Relaxed structures from a DFT study of SiClI adsorbed on Si-terminated ZrSi2(021) (axes c < a < b)

They can include metastable forms and reference structures, such as a clean host or a free molecule. Learned potentials proposed many of the starting structures, and made any amorphous part.

A slab (ClISi37Zr18), relaxed in rev-vdW-DF2 with the first 30 atoms held:
57
Lattice="9.9472 0 0 -3.7619 9.2084 0 0 0 25" pbc="T T F"
Si 2.498 0.55 6
Si 4.559 3.619 6
Si 6.621 6.689 6
Si 7.399 1.712 6.352
Si -0.487 4.781 6.352
Si 1.575 7.851 6.352
Zr 9.669 0.187 7.045
Zr 1.783 3.256 7.045
Zr 3.845 6.326 7.045
Zr 4.782 1.242 7.301
Zr 6.844 4.311 7.301
Zr -1.041 7.381 7.301
Si -0.833 2.787 7.994
Si 1.229 5.856 7.994
Si 3.291 8.926 7.994
Si 2.007 0.879 8.345
Si 4.068 3.949 8.345
Si 6.13 7.018 8.345
Si 5.917 2.707 9.291
Si -1.969 5.777 9.291
Si 0.093 8.846 9.291
Si 8.756 0.8 9.642
Si 0.871 3.869 9.642
Si 2.932 6.939 9.642
Zr 3.141 2.345 10.335
Zr 5.202 5.414 10.335
Zr -2.683 8.484 10.335
Zr 6.14 0.33 10.591
Zr 8.202 3.4 10.591
Zr 0.316 6.469 10.591
Si 0.512 1.899 11.262
Si 2.578 4.957 11.273
Si 4.646 8.014 11.301
Si 3.338 0.007 11.649
Si 5.398 3.064 11.674
Si 7.446 6.11 11.671
Si 7.228 1.821 12.576
Si -0.683 4.909 12.639
Si 1.392 7.981 12.585
Si 2.221 2.936 12.95
Si 4.312 5.964 13.023
Si -3.544 9.113 12.98
Zr 4.54 1.402 13.646
Zr -1.262 7.551 13.597
Zr 6.593 4.424 13.692
Zr 1.672 5.569 13.833
Zr -0.403 2.493 13.883
Zr 3.701 8.636 13.864
Si 5.949 7.249 14.441
Si 1.826 1.038 14.524
Si 3.792 3.998 14.515
Si 7.027 1.926 14.908
Si 1.182 8.094 14.93
Si -0.761 5.061 15.022
Si -2.421 6.496 16.033
Cl 6.22 4.802 16.526
I -1.904 7.508 18.247

A slab (ClISi37Zr18), relaxed in rev-vdW-DF2 with the first 30 atoms held:
57
Lattice="9.9472 0 0 -3.7619 9.2084 0 0 0 25" pbc="T T F"
Si 2.498 0.55 6
Si 4.559 3.619 6
Si 6.621 6.689 6
Si 7.399 1.712 6.352
Si -0.487 4.781 6.352
Si 1.575 7.851 6.352
Zr 9.669 0.187 7.045
Zr 1.783 3.256 7.045
Zr 3.845 6.326 7.045
Zr 4.782 1.242 7.301
Zr 6.844 4.311 7.301
Zr -1.041 7.381 7.301
Si -0.833 2.787 7.994
Si 1.229 5.856 7.994
Si 3.291 8.926 7.994
Si 2.007 0.879 8.345
Si 4.068 3.949 8.345
Si 6.13 7.018 8.345
Si 5.917 2.707 9.291
Si -1.969 5.777 9.291
Si 0.093 8.846 9.291
Si 8.756 0.8 9.642
Si 0.871 3.869 9.642
Si 2.932 6.939 9.642
Zr 3.141 2.345 10.335
Zr 5.202 5.414 10.335
Zr -2.683 8.484 10.335
Zr 6.14 0.33 10.591
Zr 8.202 3.4 10.591
Zr 0.316 6.469 10.591
Si 0.51 1.883 11.276
Si 2.571 4.954 11.29
Si 4.635 8.024 11.276
Si 5.404 3.052 11.667
Si -2.471 6.113 11.658
Si -0.408 9.184 11.658
Si 7.234 1.823 12.568
Si -0.655 4.88 12.581
Si 1.42 7.969 12.581
Si -3.566 9.077 12.924
Si 2.264 2.981 13.012
Si 4.282 5.986 13.012
Zr -1.219 7.501 13.633
Zr 4.557 1.394 13.661
Zr 6.618 4.463 13.661
Zr -0.413 2.477 13.827
Zr 3.736 8.654 13.827
Zr 1.66 5.566 13.881
Si 1.834 0.918 14.474
Si 6.029 7.164 14.474
Si 3.877 4.077 14.563
Si 7.032 1.958 14.899
Si -0.855 4.998 14.926
Si 1.236 8.109 14.926
Si -3.076 8.748 16.056
Cl 9.385 0.378 17.523
I -1.32 7.569 17.466

A slab (ClISi37Zr18), relaxed in rev-vdW-DF2 with the first 30 atoms held:
57
Lattice="9.9472 0 0 -3.7619 9.2084 0 0 0 25" pbc="T T F"
Si 2.498 0.55 6
Si 4.559 3.619 6
Si 6.621 6.689 6
Si 7.399 1.712 6.352
Si -0.487 4.781 6.352
Si 1.575 7.851 6.352
Zr 9.669 0.187 7.045
Zr 1.783 3.256 7.045
Zr 3.845 6.326 7.045
Zr 4.782 1.242 7.301
Zr 6.844 4.311 7.301
Zr -1.041 7.381 7.301
Si -0.833 2.787 7.994
Si 1.229 5.856 7.994
Si 3.291 8.926 7.994
Si 2.007 0.879 8.345
Si 4.068 3.949 8.345
Si 6.13 7.018 8.345
Si 5.917 2.707 9.291
Si -1.969 5.777 9.291
Si 0.093 8.846 9.291
Si 8.756 0.8 9.642
Si 0.871 3.869 9.642
Si 2.932 6.939 9.642
Zr 3.141 2.345 10.335
Zr 5.202 5.414 10.335
Zr -2.683 8.484 10.335
Zr 6.14 0.33 10.591
Zr 8.202 3.4 10.591
Zr 0.316 6.469 10.591
Si 0.499 1.877 11.264
Si 2.585 4.946 11.305
Si 4.633 8.015 11.277
Si -0.443 9.185 11.648
Si 5.405 3.075 11.667
Si -2.495 6.119 11.674
Si 7.204 1.846 12.637
Si -0.652 4.896 12.577
Si 1.389 7.972 12.587
Si -3.579 9.125 12.936
Si 2.225 2.91 12.978
Si 4.347 6.039 13.025
Zr 4.541 1.392 13.599
Zr -1.282 7.548 13.642
Zr 6.633 4.499 13.693
Zr 3.725 8.635 13.84
Zr -0.406 2.5 13.887
Zr 1.65 5.586 13.878
Si 1.78 0.977 14.523
Si 3.79 4.023 14.455
Si 5.989 7.268 14.505
Si -0.838 5.046 14.908
Si 1.201 8.13 14.927
Si 7.013 1.891 15.022
Si 4.929 2.66 16.07
I 6.111 4.859 16.817
Cl 4.25 1.897 17.897

A slab (ClISi37Zr18), relaxed in rev-vdW-DF2 with the first 30 atoms held:
57
Lattice="9.9472 0 0 -3.7619 9.2084 0 0 0 25" pbc="T T F"
Si 2.498 0.55 6
Si 4.559 3.619 6
Si 6.621 6.689 6
Si 7.399 1.712 6.352
Si -0.487 4.781 6.352
Si 1.575 7.851 6.352
Zr 9.669 0.187 7.045
Zr 1.783 3.256 7.045
Zr 3.845 6.326 7.045
Zr 4.782 1.242 7.301
Zr 6.844 4.311 7.301
Zr -1.041 7.381 7.301
Si -0.833 2.787 7.994
Si 1.229 5.856 7.994
Si 3.291 8.926 7.994
Si 2.007 0.879 8.345
Si 4.068 3.949 8.345
Si 6.13 7.018 8.345
Si 5.917 2.707 9.291
Si -1.969 5.777 9.291
Si 0.093 8.846 9.291
Si 8.756 0.8 9.642
Si 0.871 3.869 9.642
Si 2.932 6.939 9.642
Zr 3.141 2.345 10.335
Zr 5.202 5.414 10.335
Zr -2.683 8.484 10.335
Zr 6.14 0.33 10.591
Zr 8.202 3.4 10.591
Zr 0.316 6.469 10.591
Si 0.507 1.886 11.305
Si 2.577 4.963 11.295
Si 4.634 8.021 11.278
Si -2.47 6.094 11.65
Si -0.399 9.185 11.639
Si 5.42 3.057 11.658
Si 7.258 1.826 12.571
Si -0.646 4.863 12.601
Si 1.423 7.961 12.575
Si -3.568 9.079 12.929
Si 2.273 2.997 13.018
Si 4.282 5.994 13.013
Zr 4.574 1.404 13.619
Zr -1.224 7.5 13.575
Zr 6.619 4.461 13.68
Zr 3.721 8.648 13.82
Zr 1.661 5.576 13.885
Zr -0.397 2.462 13.955
Si 1.94 0.899 14.364
Si 6.034 7.214 14.539
Si 3.886 4.094 14.572
Si 6.987 1.946 14.891
Si -0.867 5.04 14.939
Si 1.2 8.124 14.912
Si -2.927 8.855 16.021
I -0.267 1.751 17.143
Cl -1.918 7.993 17.641

A slab (ClISi37Zr18), relaxed in rev-vdW-DF2 with the first 30 atoms held:
57
Lattice="9.9472 0 0 -3.7619 9.2084 0 0 0 25" pbc="T T F"
Si 2.498 0.55 6
Si 4.559 3.619 6
Si 6.621 6.689 6
Si 7.399 1.712 6.352
Si -0.487 4.781 6.352
Si 1.575 7.851 6.352
Zr 9.669 0.187 7.045
Zr 1.783 3.256 7.045
Zr 3.845 6.326 7.045
Zr 4.782 1.242 7.301
Zr 6.844 4.311 7.301
Zr -1.041 7.381 7.301
Si -0.833 2.787 7.994
Si 1.229 5.856 7.994
Si 3.291 8.926 7.994
Si 2.007 0.879 8.345
Si 4.068 3.949 8.345
Si 6.13 7.018 8.345
Si 5.917 2.707 9.291
Si -1.969 5.777 9.291
Si 0.093 8.846 9.291
Si 8.756 0.8 9.642
Si 0.871 3.869 9.642
Si 2.932 6.939 9.642
Zr 3.141 2.345 10.335
Zr 5.202 5.414 10.335
Zr -2.683 8.484 10.335
Zr 6.14 0.33 10.591
Zr 8.202 3.4 10.591
Zr 0.316 6.469 10.591
Si 0.512 1.895 11.272
Si 2.563 4.946 11.252
Si 4.63 8.031 11.263
Si 5.431 3.02 11.643
Si -2.451 6.106 11.651
Si -0.404 9.191 11.655
Si 7.261 1.793 12.578
Si -0.639 4.877 12.587
Si 1.43 7.965 12.582
Si 4.278 5.952 12.972
Si -3.523 9.145 13.007
Si 2.285 2.919 13.057
Zr 4.593 1.359 13.645
Zr 6.681 4.405 13.621
Zr -1.21 7.536 13.643
Zr 1.647 5.571 13.82
Zr 3.745 8.598 13.842
Zr -0.374 2.488 13.864
Si 6.091 7.045 14.219
Si 4.045 3.996 14.495
Si 1.844 0.994 14.578
Si 7.05 1.937 14.914
Si -0.843 5.032 14.937
Si 1.197 8.102 14.92
Si 2.922 5.256 16.16
I 4.732 7.445 16.543
Cl 2.989 4.436 18.074
